Relaxed structures: Pmc21 InGaN2(100) [wurtzite (11-20)] on Fd-3m Ge(110)

2 cells of InGaN2(100) on 3 of Ge(110), with [001] along [001]; the film is strained by +3.8% and +2.6% in the plane and −1.9% along its normal. The learned potential PET-MAD placed the film on the substrate, for up to three pairs of terminations. DFT then relaxed up to 6 Å on each side of the interface, with the rest of the substrate held and the rest of the film rigid, and the same atoms of each slab alone.

The interface (28 Ga, 66 Ge, 6 H, 28 In and 56 N atoms), relaxed in r2SCAN+rVV10:
184
Lattice="0 5.658 0 -12.0024 0 0 0 0 57.6" pbc="T T F"
H -11.991 1.942 6.539
H -7.991 1.942 6.539
H -3.99 1.942 6.539
H -10.001 5.136 6.535
H -6 5.136 6.535
H -1.999 5.136 6.535
Ge -11.999 2.852 7.781
Ge -7.998 2.852 7.781
Ge -3.997 2.852 7.781
Ge -9.998 4.229 7.781
Ge -5.997 4.229 7.781
Ge -1.997 4.229 7.781
Ge -9.998 0.001 9.753
Ge -5.998 0.001 9.753
Ge -1.997 0.001 9.753
Ge -11.998 1.418 9.752
Ge -7.998 1.418 9.752
Ge -3.997 1.418 9.752
Ge -12.001 2.829 11.755
Ge -8 2.829 11.755
Ge -3.999 2.829 11.755
Ge -9.999 4.246 11.755
Ge -5.999 4.246 11.755
Ge -1.998 4.246 11.755
Ge -10.002 0 13.755
Ge -6.001 0 13.755
Ge -2 0 13.755
Ge -8.002 1.415 13.755
Ge -4.001 1.415 13.755
Ge 0 1.415 13.755
Ge -8.002 2.829 15.756
Ge -4.001 2.829 15.756
Ge 0 2.829 15.756
Ge -10.002 4.244 15.756
Ge -6.001 4.244 15.756
Ge -2 4.244 15.756
Ge -10.002 0 17.756
Ge -6.001 0 17.756
Ge -2 0 17.756
Ge -8.002 1.415 17.756
Ge -4.001 1.415 17.756
Ge 0 1.415 17.756
Ge -8.002 2.829 19.757
Ge -4.001 2.829 19.757
Ge 0 2.829 19.757
Ge -10.002 4.244 19.757
Ge -6.001 4.244 19.757
Ge -2 4.244 19.757
Ge -10.002 0 21.757
Ge -6.001 0 21.757
Ge -2 0 21.757
Ge -8.002 1.415 21.757
Ge -4.001 1.415 21.757
Ge 0 1.415 21.757
Ge -4.042 2.84 23.706
Ge -11.976 2.863 23.719
Ge -2.005 4.199 23.692
Ge -8.004 2.833 23.801
Ge -9.965 4.289 23.821
Ge -6.045 4.274 23.84
Ge -4.01 1.271 25.551
Ge -0.008 1.38 25.631
Ge -1.968 5.582 25.656
Ge -9.953 0.129 25.838
Ge -6.054 0.023 25.935
Ge -7.964 1.57 25.93
Ge -4.044 2.743 27.378
Ge -0.077 2.676 27.636
Ge -2.03 4.094 27.558
Ge -10.273 4.33 27.812
Ge -8.038 2.966 28.098
Ge -5.742 4.361 28.109
N -8.485 1.918 29.716
In -4.476 2.246 29.836
In -10.707 2.304 29.816
N -4.815 4.609 29.779
N -10.453 4.654 29.781
In -2.522 5.236 29.753
In -8.41 5.406 29.795
N -2.569 1.57 30.274
N -5.776 1.6 31.407
Ga -7.501 2.49 31.423
N -1.34 4.355 31.407
N -7.409 4.466 31.413
Ga -11.591 5.221 31.4
Ga -5.611 5.268 31.435
N -11.68 1.534 31.506
Ga -1.486 2.382 31.538
N -8.441 1.855 33.046
In -4.546 2.435 33.04
N -10.61 4.658 33.048
N -4.616 4.667 33.037
In -2.479 5.289 33.022
In -10.543 2.456 33.086
In -8.521 5.295 33.081
N -2.455 1.83 33.185
N -11.678 1.625 34.699
N -5.677 1.625 34.699
Ga -7.472 2.463 34.699
Ga -1.471 2.463 34.699
N -7.361 4.457 34.701
N -1.36 4.457 34.701
Ga -11.566 5.284 34.7
Ga -5.565 5.284 34.7
N -8.437 1.856 36.337
N -2.436 1.856 36.337
In -10.548 2.458 36.337
In -4.547 2.458 36.337
N -10.607 4.682 36.339
N -4.606 4.682 36.339
In -8.494 5.296 36.34
In -2.493 5.296 36.34
N -11.678 1.625 37.976
N -5.677 1.625 37.976
Ga -7.472 2.463 37.976
Ga -1.471 2.463 37.976
N -7.361 4.457 37.978
N -1.36 4.457 37.978
Ga -11.566 5.284 37.977
Ga -5.565 5.284 37.977
N -8.437 1.856 39.614
N -2.436 1.856 39.614
In -10.548 2.458 39.614
In -4.547 2.458 39.614
N -10.607 4.682 39.615
N -4.606 4.682 39.615
In -8.494 5.296 39.616
In -2.493 5.296 39.616
N -11.678 1.625 41.252
N -5.677 1.625 41.252
Ga -7.472 2.463 41.253
Ga -1.471 2.463 41.253
N -7.361 4.457 41.255
N -1.36 4.457 41.255
Ga -11.566 5.284 41.254
Ga -5.565 5.284 41.254
N -8.437 1.856 42.891
N -2.436 1.856 42.891
In -10.548 2.458 42.891
In -4.547 2.458 42.891
N -10.607 4.682 42.892
N -4.606 4.682 42.892
In -8.494 5.296 42.893
In -2.493 5.296 42.893
N -11.678 1.625 44.529
N -5.677 1.625 44.529
Ga -7.472 2.463 44.53
Ga -1.471 2.463 44.53
N -7.361 4.457 44.531
N -1.36 4.457 44.531
Ga -11.566 5.284 44.531
Ga -5.565 5.284 44.531
N -8.437 1.856 46.168
N -2.436 1.856 46.168
In -10.548 2.458 46.168
In -4.547 2.458 46.168
N -10.607 4.682 46.169
N -4.606 4.682 46.169
In -8.494 5.296 46.17
In -2.493 5.296 46.17
N -11.663 1.633 47.817
N -5.662 1.633 47.817
Ga -7.46 2.463 47.766
Ga -1.459 2.463 47.766
N -7.381 4.46 47.818
N -1.38 4.46 47.818
Ga -11.585 5.292 47.766
Ga -5.583 5.292 47.766
N -8.437 1.825 49.418
N -2.436 1.825 49.418
N -10.608 4.655 49.419
N -4.607 4.655 49.419
In -10.511 2.435 49.525
In -4.51 2.435 49.525
In -8.532 5.264 49.527
In -2.53 5.264 49.527
Ga -7.235 2.539 50.762
Ga -1.234 2.539 50.762
Ga -11.808 5.369 50.763
Ga -5.806 5.369 50.763
N -11.704 1.532 51.057
N -5.703 1.532 51.057
N -7.338 4.36 51.06
N -1.337 4.36 51.06

The strained slab of Pmc21 InGaN2(100) [wurtzite (11-20)] alone (28 Ga, 28 In and 56 N atoms), relaxed in r2SCAN+rVV10:
112
Lattice="0 5.658 0 -12.0024 0 0 0 0 34.56" pbc="T T F"
N -8.467 1.824 6.691
N -2.466 1.824 6.691
N -10.577 4.653 6.691
N -4.576 4.653 6.691
In -10.408 2.592 6.77
In -4.407 2.592 6.77
In -8.636 5.42 6.77
In -2.635 5.42 6.77
N -11.692 1.627 8.2
N -5.69 1.627 8.2
Ga -7.478 2.46 8.221
Ga -1.477 2.46 8.221
N -7.352 4.456 8.201
N -1.351 4.456 8.201
Ga -11.565 5.289 8.221
Ga -5.564 5.289 8.221
N -8.43 1.867 9.905
N -2.429 1.867 9.905
In -10.552 2.469 9.89
In -4.55 2.469 9.89
N -10.613 4.694 9.905
N -4.612 4.694 9.905
In -8.492 5.301 9.891
In -2.491 5.3 9.891
N -11.682 1.636 11.521
N -5.68 1.636 11.521
Ga -7.475 2.475 11.521
Ga -1.474 2.475 11.521
N -7.364 4.468 11.523
N -1.363 4.468 11.523
Ga -11.569 5.295 11.522
Ga -5.568 5.295 11.522
N -8.44 1.868 13.159
N -2.439 1.868 13.159
In -10.551 2.47 13.159
In -4.55 2.47 13.159
N -10.611 4.693 13.161
N -4.609 4.693 13.161
In -8.497 5.307 13.162
In -2.496 5.307 13.162
N -11.682 1.636 14.798
N -5.68 1.636 14.798
Ga -7.475 2.475 14.798
Ga -1.474 2.475 14.798
N -7.364 4.468 14.8
N -1.363 4.468 14.8
Ga -11.569 5.295 14.799
Ga -5.568 5.295 14.799
N -8.44 1.868 16.436
N -2.439 1.868 16.436
In -10.551 2.47 16.436
In -4.55 2.47 16.436
N -10.611 4.693 16.438
N -4.609 4.693 16.438
In -8.497 5.307 16.439
In -2.496 5.307 16.439
N -11.682 1.636 18.075
N -5.68 1.636 18.075
Ga -7.475 2.475 18.075
Ga -1.474 2.475 18.075
N -7.364 4.468 18.077
N -1.363 4.468 18.077
Ga -11.569 5.295 18.076
Ga -5.568 5.295 18.076
N -8.44 1.868 19.713
N -2.439 1.868 19.713
In -10.551 2.47 19.713
In -4.55 2.47 19.713
N -10.611 4.693 19.714
N -4.609 4.693 19.714
In -8.497 5.307 19.715
In -2.496 5.307 19.715
N -11.682 1.636 21.351
N -5.68 1.636 21.351
Ga -7.475 2.475 21.352
Ga -1.474 2.475 21.352
N -7.364 4.468 21.354
N -1.363 4.468 21.354
Ga -11.569 5.295 21.352
Ga -5.568 5.295 21.352
N -8.44 1.868 22.99
N -2.439 1.868 22.99
In -10.551 2.47 22.99
In -4.55 2.47 22.99
N -10.611 4.693 22.991
N -4.609 4.693 22.991
In -8.497 5.307 22.992
In -2.496 5.307 22.992
N -11.666 1.645 24.638
N -5.665 1.645 24.638
Ga -7.463 2.474 24.587
Ga -1.462 2.474 24.587
N -7.384 4.472 24.64
N -1.383 4.472 24.64
Ga -11.588 5.303 24.588
Ga -5.587 5.303 24.588
N -8.44 1.837 26.24
N -2.439 1.837 26.24
N -10.611 4.666 26.241
N -4.61 4.666 26.241
In -10.514 2.446 26.347
In -4.513 2.446 26.347
In -8.535 5.275 26.349
In -2.534 5.275 26.349
Ga -7.238 2.55 27.584
Ga -1.237 2.55 27.584
Ga -11.811 5.38 27.585
Ga -5.81 5.38 27.585
N -11.707 1.543 27.879
N -5.706 1.543 27.879
N -7.341 4.371 27.882
N -1.34 4.371 27.882

The interface (28 Ga, 66 Ge, 6 H, 28 In and 56 N atoms), relaxed in r2SCAN+rVV10:
184
Lattice="0 5.658 0 -12.0024 0 0 0 0 57.6" pbc="T T F"
H -11.991 1.942 6.657
H -7.991 1.942 6.657
H -3.99 1.942 6.657
H -10.001 5.136 6.653
H -6 5.136 6.653
H -1.999 5.136 6.653
Ge -11.999 2.852 7.899
Ge -7.998 2.852 7.899
Ge -3.997 2.852 7.899
Ge -9.998 4.229 7.899
Ge -5.997 4.229 7.899
Ge -1.997 4.229 7.899
Ge -9.998 0.001 9.87
Ge -5.998 0.001 9.87
Ge -1.997 0.001 9.87
Ge -11.998 1.418 9.87
Ge -7.998 1.418 9.87
Ge -3.997 1.418 9.87
Ge -12.001 2.829 11.872
Ge -8 2.829 11.872
Ge -3.999 2.829 11.872
Ge -9.999 4.246 11.872
Ge -5.999 4.246 11.872
Ge -1.998 4.246 11.872
Ge -10.002 0 13.873
Ge -6.001 0 13.873
Ge -2 0 13.873
Ge -8.002 1.415 13.873
Ge -4.001 1.415 13.873
Ge 0 1.415 13.873
Ge -8.002 2.829 15.873
Ge -4.001 2.829 15.873
Ge 0 2.829 15.873
Ge -10.002 4.244 15.873
Ge -6.001 4.244 15.873
Ge -2 4.244 15.873
Ge -10.002 0 17.874
Ge -6.001 0 17.874
Ge -2 0 17.874
Ge -8.002 1.415 17.874
Ge -4.001 1.415 17.874
Ge 0 1.415 17.874
Ge -8.002 2.829 19.874
Ge -4.001 2.829 19.874
Ge 0 2.829 19.874
Ge -10.002 4.244 19.874
Ge -6.001 4.244 19.874
Ge -2 4.244 19.874
Ge -10.002 0 21.875
Ge -6.001 0 21.875
Ge -2 0 21.875
Ge -8.002 1.415 21.875
Ge -4.001 1.415 21.875
Ge 0 1.415 21.875
Ge -11.986 2.873 23.817
Ge -2.019 4.175 23.791
Ge -7.994 2.796 23.943
Ge -4.049 2.805 23.887
Ge -6.032 4.25 23.919
Ge -9.976 4.274 23.908
Ge -1.962 5.596 25.716
Ge -10.021 0.18 25.828
Ge -3.98 1.252 25.804
Ge -0.078 1.47 25.772
Ge -6.033 5.588 26.015
Ge -7.971 1.481 26.067
Ge -3.708 2.678 27.722
Ge -10.317 4.397 27.729
Ge -0.152 2.765 27.81
Ge -1.99 4.394 27.792
Ge -5.87 4.069 28.033
Ge -8.274 2.992 28.072
N -3.357 1.884 29.54
N -8.999 2.022 29.619
N -10.593 4.773 29.648
Ga -8.81 0.015 29.731
N -4.977 4.715 29.706
Ga -3.12 5.561 29.673
Ga -10.852 2.745 29.882
Ga -4.885 2.825 30.183
In -1.982 2.783 31.187
In -11.968 5.594 31.161
N -2.123 5.013 31.293
N -11.902 2.147 31.389
In -8.05 2.873 31.374
N -8.064 5.05 31.445
In -6.015 5.647 31.355
N -5.993 2.165 31.51
N -3.139 1.983 32.875
N -10.898 4.811 32.905
N -9.197 1.98 32.957
Ga -10.979 2.817 33.017
N -4.831 4.803 32.957
Ga -9.102 5.647 33.008
Ga -3.038 5.629 32.965
Ga -4.924 2.823 33.076
N -11.939 2.201 34.605
N -5.937 2.201 34.605
In -8.049 2.803 34.605
In -2.048 2.803 34.605
N -8.108 5.027 34.607
N -2.107 5.027 34.607
In -11.996 5.641 34.608
In -5.995 5.641 34.608
N -9.179 1.97 36.244
N -3.178 1.97 36.244
Ga -10.974 2.808 36.244
Ga -4.973 2.808 36.244
N -10.863 4.801 36.246
N -4.862 4.801 36.246
Ga -9.067 5.628 36.245
Ga -3.066 5.628 36.245
N -11.939 2.201 37.882
N -5.937 2.201 37.882
In -8.049 2.803 37.882
In -2.048 2.803 37.882
N -8.108 5.027 37.883
N -2.107 5.027 37.883
In -11.996 5.641 37.885
In -5.995 5.641 37.885
N -9.179 1.97 39.521
N -3.178 1.97 39.521
Ga -10.974 2.808 39.521
Ga -4.973 2.808 39.521
N -10.863 4.801 39.523
N -4.862 4.801 39.523
Ga -9.067 5.628 39.522
Ga -3.066 5.628 39.522
N -11.939 2.201 41.159
N -5.937 2.201 41.159
In -8.049 2.803 41.159
In -2.048 2.803 41.159
N -8.108 5.027 41.16
N -2.107 5.027 41.16
In -11.996 5.641 41.161
In -5.995 5.641 41.161
N -9.179 1.97 42.797
N -3.178 1.97 42.797
Ga -10.974 2.808 42.798
Ga -4.973 2.808 42.798
N -10.863 4.801 42.8
N -4.862 4.801 42.8
Ga -9.067 5.628 42.798
Ga -3.066 5.628 42.798
N -11.939 2.201 44.436
N -5.937 2.201 44.436
In -8.049 2.803 44.436
In -2.048 2.803 44.436
N -8.108 5.027 44.437
N -2.107 5.027 44.437
In -11.996 5.641 44.438
In -5.995 5.641 44.438
N -9.179 1.97 46.074
N -3.178 1.97 46.074
Ga -10.974 2.808 46.075
Ga -4.973 2.808 46.075
N -10.863 4.801 46.076
N -4.862 4.801 46.076
Ga -9.067 5.628 46.075
Ga -3.066 5.628 46.075
N -11.927 2.203 47.701
N -5.926 2.203 47.701
In -8.046 2.806 47.694
In -2.045 2.806 47.694
N -8.112 5.031 47.703
N -2.111 5.031 47.703
In -11.993 5.638 47.7
In -5.992 5.638 47.7
N -9.184 1.964 49.392
N -3.183 1.964 49.392
Ga -10.974 2.795 49.378
Ga -4.973 2.795 49.378
N -10.854 4.793 49.395
N -4.853 4.793 49.395
Ga -9.065 5.624 49.381
Ga -3.063 5.624 49.381
In -6.147 0.097 50.813
In -0.146 0.097 50.813
In -7.892 2.927 50.809
In -1.89 2.927 50.809
N -11.958 2.15 50.911
N -5.957 2.15 50.911
N -8.084 4.98 50.918
N -2.082 4.98 50.918

The strained slab of Pmc21 InGaN2(100) [wurtzite (11-20)] alone (28 Ga, 28 In and 56 N atoms), relaxed in r2SCAN+rVV10:
112
Lattice="0 5.658 0 -12.0024 0 0 0 0 34.56" pbc="T T F"
N -9.209 1.874 6.684
N -3.208 1.874 6.684
N -10.846 4.703 6.685
N -4.845 4.703 6.685
Ga -9.316 0.055 6.981
Ga -3.315 0.055 6.981
Ga -10.739 2.884 6.981
Ga -4.738 2.884 6.981
In -8.018 2.771 8.214
In -2.016 2.771 8.214
In -6.037 5.6 8.216
In -0.035 5.6 8.216
N -11.945 2.153 8.323
N -5.943 2.153 8.323
N -8.111 4.981 8.323
N -2.109 4.981 8.323
N -9.17 1.959 9.924
N -3.169 1.959 9.924
N -10.886 4.789 9.926
N -4.885 4.79 9.926
Ga -10.965 2.792 9.97
Ga -4.964 2.792 9.97
Ga -9.09 5.619 9.971
Ga -3.089 5.619 9.971
N -11.943 2.184 11.569
N -5.942 2.184 11.569
In -8.053 2.786 11.569
In -2.052 2.786 11.569
N -8.112 5.01 11.57
N -2.111 5.01 11.57
In -12 5.624 11.571
In -5.999 5.624 11.571
N -9.184 1.953 13.207
N -3.182 1.953 13.207
Ga -10.978 2.792 13.208
Ga -4.977 2.792 13.208
N -10.867 4.785 13.209
N -4.866 4.785 13.209
Ga -9.071 5.612 13.208
Ga -3.07 5.612 13.208
N -11.943 2.184 14.846
N -5.942 2.184 14.846
In -8.053 2.786 14.845
In -2.052 2.786 14.845
N -8.112 5.01 14.847
N -2.111 5.01 14.847
In -12 5.624 14.848
In -5.999 5.624 14.848
N -9.184 1.953 16.484
N -3.182 1.953 16.484
Ga -10.978 2.792 16.485
Ga -4.977 2.792 16.485
N -10.867 4.785 16.486
N -4.866 4.785 16.486
Ga -9.071 5.612 16.485
Ga -3.07 5.612 16.485
N -11.943 2.184 18.123
N -5.942 2.184 18.123
In -8.053 2.786 18.122
In -2.052 2.786 18.122
N -8.112 5.01 18.124
N -2.111 5.01 18.124
In -12 5.624 18.125
In -5.999 5.624 18.125
N -9.184 1.953 19.761
N -3.182 1.953 19.761
Ga -10.978 2.792 19.762
Ga -4.977 2.792 19.762
N -10.867 4.785 19.763
N -4.866 4.785 19.763
Ga -9.071 5.612 19.762
Ga -3.07 5.612 19.762
N -11.943 2.184 21.4
N -5.942 2.184 21.4
In -8.053 2.786 21.399
In -2.052 2.786 21.399
N -8.112 5.01 21.401
N -2.111 5.01 21.401
In -12 5.624 21.402
In -5.999 5.624 21.402
N -9.184 1.953 23.038
N -3.182 1.953 23.038
Ga -10.978 2.792 23.038
Ga -4.977 2.792 23.038
N -10.867 4.785 23.04
N -4.866 4.785 23.04
Ga -9.071 5.612 23.039
Ga -3.07 5.612 23.039
N -11.932 2.187 24.664
N -5.931 2.187 24.664
In -8.05 2.79 24.658
In -2.049 2.79 24.658
N -8.117 5.014 24.667
N -2.115 5.014 24.667
In -11.998 5.622 24.663
In -5.996 5.622 24.663
Ga -10.979 2.779 26.342
Ga -4.977 2.779 26.342
Ga -9.069 5.608 26.344
Ga -3.068 5.608 26.344
N -9.188 1.948 26.356
N -3.187 1.948 26.356
N -10.858 4.776 26.358
N -4.857 4.776 26.358
In -6.151 0.081 27.776
In -0.15 0.081 27.776
In -7.896 2.911 27.772
In -1.895 2.911 27.772
N -11.962 2.133 27.875
N -5.961 2.133 27.875
N -8.088 4.963 27.882
N -2.087 4.963 27.882
